Relaxed crystal structures

Li4GaGe (P6/mmm), relaxed in r2SCAN:
{"group": "P6/mmm", "cell": {"a": 4.402, "c": 5.29}, "sites": [["Li", "4h", "1/3", "2/3", 0.2576], ["Ga", "1a", 0, 0, 0], ["Ge", "1b", 0, 0, 0.5]]}

Li4GaGe (Amm2), relaxed in r2SCAN:
{"group": "Amm2", "cell": {"a": 4.234, "b": 4.438, "c": 9.547}, "sites": [["Ga", "2a", 0, 0, 0.077], ["Li", "2a", 0, 0, 0.4092], ["Li", "2a", 0, 0, 0.7537], ["Ge", "2b", 0.5, 0, 0.9131], ["Li", "2b", 0.5, 0, 0.5733], ["Li", "2b", 0.5, 0, 0.2399]]}
